Relaxed crystal structures

CsLi4Cl5 (Amm2), relaxed in r2SCAN:
{"group": "Amm2", "cell": {"a": 4.061, "b": 18.902, "c": 6.103}, "sites": [["Cs", "2b", 0.5, 0, 0.4], ["Li", "4d", 0, 0.124, -0.0844], ["Li", "4e", 0.5, 0.2038, 0.4077], ["Cl", "2a", 0, 0, 0.8741], ["Cl", "4d", 0, 0.1478, 0.2958], ["Cl", "4e", 0.5, 0.1775, 0.7893]]}

CsLi4BrCl4 (Amm2), relaxed in r2SCAN:
{"group": "Amm2", "cell": {"a": 4.074, "b": 19.382, "c": 6.15}, "sites": [["Cs", "2b", 0.5, 0, 0.4], ["Li", "4d", 0, 0.1306, 0.9406], ["Li", "4e", 0.5, 0.2017, 0.434], ["Br", "2a", 0, 0, 0.8889], ["Cl", "4d", 0, 0.1473, 0.3222], ["Cl", "4e", 0.5, 0.1822, 0.8171]]}

CsLi4Cl5 (Pmc21), relaxed in r2SCAN:
{"group": "Pmc2_1", "cell": {"a": 4.044, "b": 19.133, "c": 6.062}, "sites": [["Cs", "2b", 0.5, 0.0746, 0.4], ["Li", "2a", 0, 0.2013, 0.9306], ["Li", "2b", 0.5, 0.2752, 0.4281], ["Li", "2b", 0.5, 0.3796, 0.9225], ["Li", "2a", 0, 0.4455, 0.4234], ["Cl", "2a", 0, 0.0779, 0.8873], ["Cl", "2a", 0, 0.2192, 0.32], ["Cl", "2b", 0.5, 0.2594, 0.8161], ["Cl", "2b", 0.5, 0.3914, 0.3119], ["Cl", "2a", 0, 0.4359, 0.8126]]}

CsLi2Cl3 (Imm2), relaxed in r2SCAN:
{"group": "Imm2", "cell": {"a": 4.162, "b": 12.404, "c": 5.912}, "sites": [["Cs", "2b", 0, 0.5, 0.9], ["Li", "4d", 0, 0.1874, 0.92], ["Cl", "2a", 0, 0, 0.8825], ["Cl", "4d", 0, 0.2307, 0.3104]]}

CsNa2Li2Cl5 (Amm2), relaxed in r2SCAN:
{"group": "Amm2", "cell": {"a": 4.322, "b": 21.361, "c": 5.603}, "sites": [["Cs", "2b", 0.5, 0, 0.4], ["Na", "4d", 0, 0.1264, 0.9035], ["Li", "4e", 0.5, 0.1948, 0.4438], ["Cl", "2a", 0, 0, 0.8994], ["Cl", "4d", 0, 0.1354, 0.3975], ["Cl", "4e", 0.5, 0.1965, 0.8774]]}

CsNaLi3Cl5 (Pm), relaxed in r2SCAN:
{"group": "Pm", "cell": {"a": 5.715, "b": 4.223, "c": 10.536, "beta": 105.21}, "sites": [["Cs", "1b", 0.402, 0.5, 0.004], ["Na", "1a", 0.0273, 0, 0.256], ["Li", "1b", 0.6499, 0.5, 0.414], ["Li", "1b", 0.2602, 0.5, 0.6282], ["Li", "1a", 0.8218, 0, 0.7548], ["Cl", "1a", 0.8899, 0, 0.9913], ["Cl", "1a", 0.5312, 0, 0.2879], ["Cl", "1b", 0.0668, 0.5, 0.4062], ["Cl", "1b", 0.6854, 0.5, 0.6465], ["Cl", "1a", 0.2294, 0, 0.7329]]}

CsNaLi3Cl5 (Pm), relaxed in PBEsol:
{"group": "Pm", "cell": {"a": 5.493, "b": 4.237, "c": 10.553, "beta": 104.83}, "sites": [["Cs", "1b", 0.402, 0.5, 0.004], ["Na", "1a", 0.0271, 0, 0.256], ["Li", "1b", 0.6392, 0.5, 0.4124], ["Li", "1b", 0.2525, 0.5, 0.6311], ["Li", "1a", 0.8123, 0, 0.7559], ["Cl", "1a", 0.8925, 0, 0.9916], ["Cl", "1a", 0.5369, 0, 0.2846], ["Cl", "1b", 0.0826, 0.5, 0.4073], ["Cl", "1b", 0.7006, 0.5, 0.646], ["Cl", "1a", 0.2474, 0, 0.7385]]}

CsNaLi3Cl5 (Pm), relaxed in PBE0:
{"group": "Pm", "cell": {"a": 5.841, "b": 4.211, "c": 10.545, "beta": 105.63}, "sites": [["Cs", "1b", 0.402, 0.5, 0.004], ["Na", "1a", 0.0299, 0, 0.2571], ["Li", "1b", 0.6514, 0.5, 0.4159], ["Li", "1b", 0.2593, 0.5, 0.6275], ["Li", "1a", 0.8222, 0, 0.7553], ["Cl", "1a", 0.8872, 0, 0.9912], ["Cl", "1a", 0.5252, 0, 0.2899], ["Cl", "1b", 0.0537, 0.5, 0.4076], ["Cl", "1b", 0.6739, 0.5, 0.6468], ["Cl", "1a", 0.2173, 0, 0.732]]}

CsNaLi3Cl5 (Amm2), relaxed in r2SCAN:
{"group": "Amm2", "cell": {"a": 4.368, "b": 5.398, "c": 20.444}, "sites": [["Cs", "2b", 0.5, 0, 0.509], ["Na", "2a", 0, 0, 0.1362], ["Li", "2b", 0.5, 0, 0.7128], ["Li", "2a", 0, 0, 0.8842], ["Li", "2b", 0.5, 0, 0.322], ["Cl", "2a", 0, 0, 0.0032], ["Cl", "2b", 0.5, 0, 0.2083], ["Cl", "2a", 0, 0, 0.651], ["Cl", "2a", 0, 0, 0.3742], ["Cl", "2b", 0.5, 0, 0.8307]]}

CsNaLi3Cl5 (Pmc21), relaxed in r2SCAN:
{"group": "Pmc2_1", "cell": {"a": 4.231, "b": 5.71, "c": 20.326}, "sites": [["Cs", "2b", 0.5, 0.2405, 0.002], ["Na", "2a", 0, 0.7472, 0.1282], ["Li", "2b", 0.5, 0.2939, 0.2071], ["Li", "2b", 0.5, 0.8003, 0.3142], ["Li", "2a", 0, 0.3004, 0.3775], ["Cl", "2a", 0, 0.7451, 0.9958], ["Cl", "2a", 0, 0.2368, 0.144], ["Cl", "2b", 0.5, 0.7153, 0.2031], ["Cl", "2b", 0.5, 0.2174, 0.3234], ["Cl", "2a", 0, 0.7196, 0.3664]]}

CsNaLi3Cl5 (Pm), relaxed in r2SCAN:
{"group": "Pm", "cell": {"a": 6.073, "b": 4.17, "c": 10.268, "beta": 107.45}, "sites": [["Cs", "1b", 0.398, 0.5, 0.995], ["Li", "1a", 0.0728, 0, 0.2548], ["Na", "1b", 0.6278, 0.5, 0.4262], ["Li", "1b", 0.2109, 0.5, 0.6105], ["Li", "1a", 0.7952, 0, 0.7783], ["Cl", "1a", 0.886, 0, 0.0153], ["Cl", "1a", 0.4718, 0, 0.2707], ["Cl", "1b", 0.0445, 0.5, 0.3733], ["Cl", "1b", 0.6162, 0.5, 0.6859], ["Cl", "1a", 0.1253, 0, 0.7028]]}
